Relaxed crystal structures

NiTi6N4 (Cmcm), relaxed in r2SCAN:
{"group": "Cmcm", "cell": {"a": 3.015, "b": 10.124, "c": 15.743}, "sites": [["Ni", "4c", 0, 0.1607, 0.25], ["Ti", "4a", 0, 0, 0], ["Ti", "4c", 0, 0.8472, 0.25], ["Ti", "8f", 0, 0.2766, 0.0795], ["Ti", "8f", 0, 0.4611, 0.6526], ["N", "8f", 0, 0.0926, 0.6216], ["N", "8f", 0, 0.363, 0.5401]]}

ZnTi4N3 (P63/mmc), relaxed in r2SCAN:
{"group": "P6_3/mmc", "cell": {"a": 2.993, "c": 23.133}, "sites": [["Zn", "2c", "1/3", "2/3", 0.25], ["Ti", "4e", 0, 0, 0.1547], ["Ti", "4f", "1/3", "2/3", 0.054], ["N", "2a", 0, 0, 0], ["N", "4f", "1/3", "2/3", 0.6065]]}

NaTi2N3 (P-3m1), relaxed in r2SCAN:
{"group": "P-3m1", "cell": {"a": 3.024, "c": 8.025}, "sites": [["Na", "1a", 0, 0, 0], ["Ti", "2d", "1/3", "2/3", 0.665], ["N", "2d", "1/3", "2/3", 0.2184], ["N", "1b", 0, 0, 0.5]]}

NaTi2N3 (I4/mmm), relaxed in r2SCAN:
{"group": "I4/mmm", "cell": {"a": 3.807, "c": 10.154}, "sites": [["Na", "2a", 0, 0, 0], ["Ti", "4e", 0, 0, 0.3173], ["N", "2b", 0, 0, 0.5], ["N", "4d", 0, 0.5, 0.25]]}

CaTi2N3 (P-3m1), relaxed in PBEsol:
{"group": "P-3m1", "cell": {"a": 3.048, "c": 7.854}, "sites": [["Ca", "1a", 0, 0, 0], ["Ti", "2d", "1/3", "2/3", 0.6559], ["N", "2d", "1/3", "2/3", 0.2041], ["N", "1b", 0, 0, 0.5]]}
